Relaxed structures: Hf2Co2Zn

In Hf2Co2Zn, every Co atom was replaced by Mn, Fe or Rh. Each began in the structure of Hf2Co2Zn, and the atoms and the lattice relaxed within its symmetry.

Hf2Co2Zn (Immm), relaxed in vdW-DF-cx (VASP):
{"group": "Immm", "cell": {"a": 3.989, "b": 5.147, "c": 7.297}, "sites": [["Co", "4g", 0, 0.2772, 0], ["Hf", "4i", 0, 0, 0.2937], ["Zn", "2b", 0, 0.5, 0.5]]}

Hf2Co2Zn (Immm), relaxed in SOGGA (VASP):
{"group": "Immm", "cell": {"a": 3.975, "b": 5.117, "c": 7.281}, "sites": [["Co", "4g", 0, 0.2769, 0], ["Hf", "4i", 0, 0, 0.294], ["Zn", "2b", 0, 0.5, 0.5]]}

Hf2Mn2Zn (Immm), relaxed in PBEsol (GPAW):
{"group": "Immm", "cell": {"a": 4.0, "b": 5.072, "c": 7.685}, "sites": [["Hf", "4i", 0, 0, 0.2927], ["Mn", "4g", 0, 0.297, 0], ["Zn", "2b", 0, 0.5, 0.5]]}

Hf2Mn2Zn (Immm), relaxed in vdW-DF-cx (VASP):
{"group": "Immm", "cell": {"a": 3.991, "b": 5.08, "c": 7.674}, "sites": [["Hf", "4i", 0, 0, 0.291], ["Mn", "4g", 0, 0.3025, 0], ["Zn", "2b", 0, 0.5, 0.5]]}

Hf2Fe2Zn (Immm), relaxed in PBEsol (GPAW):
{"group": "Immm", "cell": {"a": 4.003, "b": 5.097, "c": 7.454}, "sites": [["Fe", "4g", 0, 0.2927, 0], ["Hf", "4i", 0, 0, 0.2888], ["Zn", "2b", 0, 0.5, 0.5]]}

Hf2Fe2Zn (Immm), relaxed in vdW-DF-cx (VASP):
{"group": "Immm", "cell": {"a": 4.012, "b": 5.096, "c": 7.413}, "sites": [["Fe", "4g", 0, 0.2941, 0], ["Hf", "4i", 0, 0, 0.2881], ["Zn", "2b", 0, 0.5, 0.5]]}

Hf2Rh2Zn (Immm), relaxed in PBEsol (GPAW) (doubtful: two programs disagree under PBEsol):
{"group": "Immm", "cell": {"a": 4.158, "b": 5.513, "c": 7.441}, "sites": [["Hf", "4i", 0, 0, 0.2989], ["Rh", "4g", 0, 0.2649, 0], ["Zn", "2b", 0, 0.5, 0.5]]}

Hf2Rh2Zn (Immm), relaxed in vdW-DF-cx (VASP):
{"group": "Immm", "cell": {"a": 4.165, "b": 5.515, "c": 7.406}, "sites": [["Hf", "4i", 0, 0, 0.2989], ["Rh", "4g", 0, 0.265, 0], ["Zn", "2b", 0, 0.5, 0.5]]}

Hf2Rh2Zn (Immm), relaxed in SOGGA (VASP):
{"group": "Immm", "cell": {"a": 4.152, "b": 5.478, "c": 7.381}, "sites": [["Hf", "4i", 0, 0, 0.299], ["Rh", "4g", 0, 0.2644, 0], ["Zn", "2b", 0, 0.5, 0.5]]}

Hf2Rh2Zn (Immm), held on the lattice of Hf2Co2Zn, relaxed in r2SCAN (VASP):
{"group": "Immm", "cell": {"a": 4.011, "b": 5.167, "c": 7.315}, "sites": [["Hf", "4i", 0, 0, 0.3008], ["Rh", "4g", 0, 0.2623, 0], ["Zn", "2b", 0, 0.5, 0.5]]}

Hf2Rh2Zn (Immm), held on the lattice of Hf2Co2Zn, relaxed in PBEsol (GPAW):
{"group": "Immm", "cell": {"a": 3.985, "b": 5.141, "c": 7.336}, "sites": [["Hf", "4i", 0, 0, 0.301], ["Rh", "4g", 0, 0.2626, 0], ["Zn", "2b", 0, 0.5, 0.5]]}

Hf2Rh2Zn (Immm), held on the lattice of Hf2Co2Zn, relaxed in vdW-DF-cx (VASP):
{"group": "Immm", "cell": {"a": 3.989, "b": 5.148, "c": 7.296}, "sites": [["Hf", "4i", 0, 0, 0.301], ["Rh", "4g", 0, 0.2629, 0], ["Zn", "2b", 0, 0.5, 0.5]]}
